Relaxed structures: P21/m ZrTe3(10-1) on P63mc MoN(10-11)

2 cells of ZrTe3(10-1) on 2 of MoN(10-11), with [010] along [11-2-3]; the film is strained by +1.2% and −3.5% in the plane and +1.1% along its normal. The learned potential PET-MAD placed the film on the substrate, for up to three pairs of terminations. DFT then relaxed up to 6 Å on each side of the interface, with the rest of the substrate held and the rest of the film rigid, and the same atoms of each slab alone.

The interface (64 Mo, 64 N, 36 Te and 12 Zr atoms), relaxed in r2SCAN+rVV10:
176
Lattice="-2.8667 7.512 0 -8.6 -7.512 0 0 0 43.2" pbc="T T F"
N -10.038 -0.766 6.726
N -7.167 -0.763 6.724
N -4.305 -0.766 6.726
N -1.433 -0.763 6.724
Mo -7.174 -6.101 7.156
N -7.165 -3.945 7.221
Mo -8.6 -2.191 7.168
Mo -5.739 -2.181 7.155
Mo -2.866 -2.191 7.168
Mo -7.161 1.41 7.161
Mo -4.308 1.411 7.156
Mo -1.427 1.41 7.161
N -7.168 3.567 7.219
N -4.298 3.567 7.221
N -1.434 3.567 7.219
Mo -2.873 5.331 7.155
N -8.597 -6.669 8.609
N -5.731 0.843 8.609
N -8.605 0.864 8.591
N -2.871 0.864 8.591
Mo -8.605 -4.544 8.664
Mo -5.729 -4.538 8.669
Mo -5.738 2.968 8.664
Mo -2.862 2.974 8.669
Mo -9.997 -0.802 8.839
Mo -7.202 -0.802 8.838
Mo -4.264 -0.802 8.839
Mo -1.469 -0.802 8.838
N -8.601 -2.407 9.231
N -5.733 -2.365 9.176
N -2.868 -2.407 9.231
N -2.866 5.147 9.176
N -7.171 -4.847 10.346
N -4.304 2.665 10.346
N -7.169 2.624 10.357
N -1.436 2.624 10.357
Mo -8.566 -6.44 10.821
Mo -10.116 -2.747 10.834
Mo -7.089 -2.73 10.836
Mo -4.382 -2.747 10.834
Mo -8.652 1.056 10.802
Mo -5.699 1.072 10.821
Mo -2.919 1.056 10.802
Mo -4.222 4.782 10.836
N -10.037 -0.599 11.029
N -7.167 -0.562 11.022
N -4.304 -0.599 11.029
N -1.434 -0.562 11.022
N -8.6 -3.282 12.247
N -5.733 4.23 12.247
N -5.733 -3.416 12.364
N -2.867 4.096 12.364
Mo -7.282 -4.959 12.531
Mo -5.733 -1.248 12.481
Mo -7.051 2.552 12.531
Mo -4.416 2.552 12.531
Mo -1.318 2.552 12.531
Mo -2.867 6.264 12.481
Mo -8.6 -1.186 12.604
Mo -2.867 -1.186 12.604
N -8.6 1.019 12.866
N -2.867 1.019 12.866
N -8.6 -6.625 12.985
N -5.733 0.887 12.985
N -10.032 -1.643 14.109
N -7.168 -1.643 14.109
N -4.299 -1.643 14.109
N -4.301 5.869 14.109
Mo -8.6 -3.301 14.467
Mo -5.733 -3.186 14.544
Mo -9.918 0.526 14.494
Mo -7.282 0.526 14.494
Mo -4.184 0.526 14.494
Mo -1.549 0.526 14.494
Mo -5.733 4.211 14.467
Mo -2.867 4.326 14.544
N -7.168 -4.851 14.731
N -7.165 2.661 14.731
N -4.301 2.661 14.731
N -1.432 2.661 14.731
N -5.721 -0.063 15.962
N -2.86 -0.144 16.048
N -2.863 7.451 15.97
N -8.593 -0.139 16.065
Mo -8.593 -5.472 16.214
Mo -10.113 -1.727 16.233
Mo -7.052 -1.713 16.248
Mo -4.36 -1.745 16.234
Mo -8.608 2.025 16.197
Mo -5.718 2.033 16.218
Mo -2.881 2.027 16.203
Mo -4.2 5.788 16.236
N -8.591 -3.268 16.656
N -5.726 -3.347 16.707
N -5.725 4.239 16.661
N -2.865 4.176 16.712
N -7.171 -5.825 17.802
N -7.161 1.692 17.789
N -4.32 1.684 17.816
N -1.434 1.695 17.801
Mo -8.604 -7.384 18.203
Mo -5.76 0.098 18.199
Mo -2.876 0.118 18.232
Mo -9.988 -3.597 18.339
Mo -7.162 -3.637 18.343
Mo -8.592 0.167 18.262
Mo -4.333 3.894 18.336
Mo -4.269 -3.662 18.352
N -10.022 -1.494 18.437
N -4.299 5.991 18.438
N -7.175 -1.526 18.452
N -4.304 -1.544 18.453
N -8.593 -4.263 19.744
N -5.721 -4.271 19.737
N -2.857 3.316 19.69
N -5.708 3.231 19.779
Mo -7.157 -5.971 19.934
Mo -5.715 -2.124 19.935
Mo -4.207 1.541 19.92
Mo -1.481 1.55 19.902
Mo -2.884 5.458 19.905
Mo -8.591 -2.069 19.963
Mo -2.868 -2.082 20.009
Mo -7.087 1.478 19.953
N -5.639 0.064 20.24
N -8.61 -7.372 20.264
N -2.839 0.045 20.264
N -8.569 0.099 20.303
Te -4.602 -2.608 22.33
Te -4.047 5.66 22.329
Te -2.759 2.147 22.525
Te -8.291 -2.083 22.643
Te -7.064 -5.725 22.826
Te -6.493 1.048 22.831
Zr -3.804 -0.218 23.744
Zr -5.196 3.424 23.788
Zr -8.57 0.127 24.82
Zr -7.206 -3.65 24.912
Te -9.845 -2.47 25.322
Te -8.422 -6.277 25.353
Te -2.277 -1.791 25.56
Te -6.004 -1.057 25.711
Te -3.652 1.957 25.655
Te -7.467 2.742 25.773
Te -7.263 -3.646 27.983
Te -8.697 0.11 27.983
Te -3.496 -2.201 28.254
Te -0.925 0.865 28.283
Te -4.929 1.555 28.254
Te -2.358 4.621 28.283
Zr -6.13 -1.06 28.897
Zr -7.563 2.696 28.897
Zr -9.302 -4.402 30.239
Zr -10.736 -0.646 30.239
Te -4.48 -2.566 30.849
Te -5.913 1.19 30.849
Te -1.903 0.492 30.879
Te -3.337 4.248 30.879
Te -6.736 -5.575 31.154
Te -8.169 -1.819 31.154
Te -9.439 -4.45 33.32
Te -10.873 -0.695 33.32
Te -5.67 -3.018 33.753
Te -3.246 0.012 33.794
Te -7.103 0.738 33.753
Te -4.679 3.768 33.794
Zr -6.907 -5.637 34.314
Zr -8.34 -1.881 34.314
Zr -2.712 2.36 35.51
Zr -4.145 6.116 35.51
Te -6.738 -3.42 36.27
Te -8.171 0.336 36.27
Te -3.811 -0.211 36.527
Te -5.244 3.545 36.527
Te -8.867 -6.378 36.556
Te -10.301 -2.622 36.556

The strained slab of P21/m ZrTe3(10-1) alone (36 Te and 12 Zr atoms), relaxed in r2SCAN+rVV10:
48
Lattice="-2.8667 7.512 0 -8.6 -7.512 0 0 0 28" pbc="T T F"
Te -5.155 -2.882 6.96
Te -6.588 0.874 6.96
Te -3.004 2.235 7.047
Te -4.437 5.991 7.047
Te -7.275 -5.833 7.285
Te -8.708 -2.077 7.285
Zr -4.169 -0.359 8.013
Zr -5.602 3.397 8.013
Zr -7.107 -3.617 9.26
Zr -8.541 0.139 9.26
Te -2.19 -1.756 9.719
Te -3.623 2.001 9.718
Te -8.349 -6.24 9.777
Te -9.783 -2.484 9.777
Te -6.015 -1.05 10.229
Te -7.448 2.706 10.229
Te -7.293 -3.693 12.421
Te -8.727 0.063 12.421
Te -3.526 -2.249 12.692
Te -0.955 0.818 12.721
Te -4.959 1.507 12.692
Te -2.388 4.574 12.721
Zr -6.16 -1.107 13.336
Zr -7.593 2.649 13.336
Zr -9.332 -4.449 14.677
Zr -10.766 -0.693 14.677
Te -4.51 -2.613 15.288
Te -1.933 0.445 15.318
Te -5.943 1.143 15.288
Te -3.366 4.201 15.318
Te -6.766 -5.622 15.593
Te -8.199 -1.866 15.593
Te -9.469 -4.498 17.758
Te -10.902 -0.742 17.758
Te -5.7 -3.065 18.192
Te -3.276 -0.035 18.233
Te -7.133 0.691 18.192
Te -4.709 3.721 18.233
Zr -6.936 -5.684 18.753
Zr -8.37 -1.928 18.753
Zr -2.742 2.313 19.948
Zr -4.175 6.069 19.948
Te -6.768 -3.467 20.709
Te -8.201 0.289 20.709
Te -8.897 -6.425 20.995
Te -10.331 -2.669 20.995
Te -3.841 -0.258 20.965
Te -5.274 3.498 20.965
